Relaxed surfaces of ZrTi4C5 (C2/m)

Miller indices refer to the conventional cell with roughly a = 10.3 Å, b = 3.1 Å, c = 7.6 Å, beta = 119.5°. A slab's termination, or an adsorbate's site, needn't be the most stable one. Unless it was free, the lattice is the bulk crystal's, which may come from another functional.

A (31-2) slab (25 C, 20 Ti and 5 Zr atoms), relaxed in r2SCAN:
50
Lattice="6.9763 0 0 0.0043 6.986 0 0 0 23.947" pbc="T T F"
C 2.717 5.564 7.481
Zr 4.886 6.298 7.497
C 0.048 0.04 7.563
C 4.156 1.468 7.568
C 1.382 2.789 7.602
C 5.598 4.123 7.555
Ti 2.05 0.741 7.683
Ti 6.285 2.12 7.7
Ti 3.469 3.452 7.682
Ti 0.699 4.862 7.653
C 0.634 4.877 9.704
Ti 6.95 0.029 9.778
C 2.068 0.759 9.768
Ti 4.186 1.409 9.792
C 6.266 2.095 9.773
Ti 1.382 2.774 9.8
C 3.493 3.437 9.768
Ti 5.571 4.179 9.77
Zr 2.795 5.598 9.774
C 4.931 6.316 9.76
C 5.514 4.172 11.916
C 6.947 0.065 11.97
Ti 2.087 0.723 11.984
C 4.173 1.402 11.974
Ti 6.259 2.081 11.963
C 1.399 2.739 11.977
Ti 3.479 3.463 11.977
Zr 0.687 4.895 11.974
C 2.837 5.618 12.031
Ti 4.871 6.327 11.97
Ti 6.964 0.03 14.147
C 2.08 0.709 14.174
Ti 4.16 1.395 14.155
C 6.277 2.044 14.179
Ti 1.396 2.775 14.169
C 3.42 3.474 14.187
Zr 5.555 4.192 14.173
C 0.739 4.913 14.243
Ti 2.78 5.61 14.177
C 4.857 6.353 14.18
Ti 2.061 0.684 16.247
C 6.964 0.015 16.345
Ti 6.296 2.063 16.264
Ti 0.675 4.928 16.294
Ti 4.881 6.338 16.265
C 4.19 1.336 16.379
C 1.321 2.764 16.384
Zr 3.464 3.492 16.45
C 2.752 5.667 16.392
C 5.633 4.226 16.466

A (101) slab (25 C, 20 Ti and 5 Zr atoms), relaxed in r2SCAN:
50
Lattice="3.1236 0 0 0 15.591 0 0 0 23.9611" pbc="T T F"
Zr 1.562 1.586 7.535
C 0 3.26 7.543
C 0 12.446 7.521
C 0 15.503 7.53
C 0 6.288 7.599
C 0 9.357 7.587
Ti 1.562 4.76 7.692
Ti 1.562 7.818 7.675
Ti 1.562 10.892 7.669
Ti 1.562 14.009 7.664
C 1.562 7.803 9.716
Ti 0 0.038 9.796
C 1.562 1.588 9.764
Ti 0 3.144 9.766
C 1.562 4.701 9.759
Ti 0 6.245 9.773
Ti 0 9.36 9.777
C 1.562 10.846 9.773
Zr 0 12.488 9.822
C 1.562 14.132 9.779
Ti 1.562 1.557 11.932
C 0 3.122 11.89
Ti 1.562 4.68 11.921
C 0 0.021 11.981
C 0 6.171 11.96
Zr 1.562 7.816 11.981
C 0 9.462 12.001
Ti 1.562 10.953 12.04
Ti 1.562 14.075 12.029
C 0 12.511 12.072
Zr 0 3.145 14.139
Ti 0 0.003 14.165
C 1.562 1.5 14.183
C 1.562 4.787 14.188
Ti 0 6.273 14.185
C 1.562 7.829 14.245
Ti 0 9.387 14.188
C 1.562 10.931 14.202
Ti 0 12.488 14.195
C 1.562 14.045 14.197
Ti 1.562 1.624 16.298
Ti 1.562 4.74 16.292
Ti 1.562 7.814 16.286
Ti 1.562 10.873 16.27
C 0 0.129 16.431
C 0 3.187 16.44
C 0 6.275 16.374
C 0 9.345 16.362
C 0 12.372 16.418
Zr 1.562 14.047 16.426
